Relaxed crystal structures

Li8Hg2Sn (R-3m), relaxed in r2SCAN:
{"group": "R-3m", "cell": {"a": 4.609, "c": 31.58}, "sites": [["Li", "6c", 0, 0, 0.0902], ["Li", "6c", 0, 0, 0.1844], ["Li", "6c", 0, 0, 0.2801], ["Li", "6c", 0, 0, 0.3654], ["Hg", "6c", 0, 0, 0.4529], ["Sn", "3a", 0, 0, 0]]}

Li2MgHg (Fm-3m), relaxed in r2SCAN:
{"group": "Fm-3m", "cell": {"a": 6.549}, "sites": [["Li", "8c", 0.25, 0.25, 0.25], ["Mg", "4b", 0.5, 0.5, 0.5], ["Hg", "4a", 0, 0, 0]]}

Li2CuAl (F-43m), relaxed in PBEsol:
{"group": "F-43m", "cell": {"a": 5.983}, "sites": [["Al", "4a", 0, 0, 0], ["Cu", "4c", 0.25, 0.25, 0.25], ["Li", "4b", 0.5, 0.5, 0.5], ["Li", "4d", 0.75, 0.75, 0.75]]}

Li5MgB5 (P-6m2), relaxed in r2SCAN:
{"group": "P-6m2", "cell": {"a": 4, "c": 8.05}, "sites": [["Mg", "1c", "1/3", "2/3", 0], ["Li", "2i", "2/3", "1/3", 0.1875], ["Li", "2h", "1/3", "2/3", 0.3461], ["Li", "1f", "2/3", "1/3", 0.5], ["B", "2g", 0, 0, 0.1017], ["B", "2g", 0, 0, 0.3017], ["B", "1b", 0, 0, 0.5]]}

Li2CaAl (Fm-3m), relaxed in r2SCAN:
{"group": "Fm-3m", "cell": {"a": 6.951}, "sites": [["Li", "8c", 0.25, 0.25, 0.25], ["Ca", "4b", 0.5, 0.5, 0.5], ["Al", "4a", 0, 0, 0]]}

Li5MgAlSi (R3m), relaxed in r2SCAN:
{"group": "R3m", "cell": {"a": 4.499, "c": 22.595}, "sites": [["Al", "3a", 0, 0, 0], ["Mg", "3a", 0, 0, 0.1294], ["Li", "3a", 0, 0, 0.2549], ["Li", "3a", 0, 0, 0.3819], ["Si", "3a", 0, 0, 0.5016], ["Li", "3a", 0, 0, 0.6191], ["Li", "3a", 0, 0, 0.7452], ["Li", "3a", 0, 0, 0.8716]]}

Li6Al2Si (P-3m1), relaxed in r2SCAN:
{"group": "P-3m1", "cell": {"a": 4.432, "c": 8.291}, "sites": [["Si", "1a", 0, 0, 0], ["Li", "2d", "1/3", "2/3", 0.1091], ["Li", "2d", "2/3", "1/3", 0.1881], ["Li", "2c", 0, 0, 0.3241], ["Al", "2d", "1/3", "2/3", 0.4679]]}

Li4Mg2GaAl (P-4m2), relaxed in r2SCAN:
{"group": "P-4m2", "cell": {"a": 4.627, "c": 6.574}, "sites": [["Al", "1a", 0, 0, 0], ["Ga", "1c", 0.5, 0.5, 0.5], ["Mg", "2g", 0, 0.5, 0.2574], ["Li", "2g", 0, 0.5, 0.7425], ["Li", "1b", 0.5, 0.5, 0], ["Li", "1d", 0, 0, 0.5]]}

Li4Mg2AlSi (P-4m2), relaxed in r2SCAN:
{"group": "P-4m2", "cell": {"a": 4.456, "c": 6.893}, "sites": [["Al", "1a", 0, 0, 0], ["Si", "1c", 0.5, 0.5, 0.5], ["Mg", "2g", 0, 0.5, 0.2619], ["Li", "2g", 0, 0.5, 0.7355], ["Li", "1b", 0.5, 0.5, 0], ["Li", "1d", 0, 0, 0.5]]}

Li4Si2H (C2/m), relaxed in r2SCAN:
{"group": "C2/m", "cell": {"a": 7.5, "b": 8.226, "c": 6.21, "beta": 107.55}, "sites": [["H", "4e", 0.25, 0.25, 0], ["Li", "4i", 0.2865, 0, 0.0017], ["Li", "4g", 0, 0.2177, 0], ["Li", "8j", 0.3338, 0.2509, 0.3354], ["Si", "4i", 0.4049, 0, 0.6226], ["Si", "4i", 0.9074, 0, 0.6277]]}

Li4Mg2GaAl (Cmm2), relaxed in r2SCAN:
{"group": "Cmm2", "cell": {"a": 9.207, "b": 9.213, "c": 6.581}, "sites": [["Li", "2a", 0, 0, 0.993], ["Li", "2a", 0, 0, 0.5043], ["Li", "4c", 0.25, 0.25, 0.9905], ["Li", "4d", 0.2374, 0, 0.2344], ["Li", "4e", 0, 0.234, 0.7627], ["Mg", "2b", 0, 0.5, 0.5045], ["Mg", "2b", 0, 0.5, 0.9917], ["Mg", "4c", 0.25, 0.25, 0.5069], ["Ga", "4d", 0.2417, 0, 0.7568], ["Al", "4e", 0, 0.2432, 0.2417]]}

Li4Mg2GaAl (R3m), relaxed in r2SCAN:
{"group": "R3m", "cell": {"a": 4.563, "c": 23.456}, "sites": [["Al", "3a", 0, 0, 0], ["Li", "3a", 0, 0, 0.1177], ["Li", "3a", 0, 0, 0.2563], ["Ga", "3a", 0, 0, 0.3722], ["Mg", "3a", 0, 0, 0.4921], ["Li", "3a", 0, 0, 0.6244], ["Li", "3a", 0, 0, 0.7428], ["Mg", "3a", 0, 0, 0.8772]]}
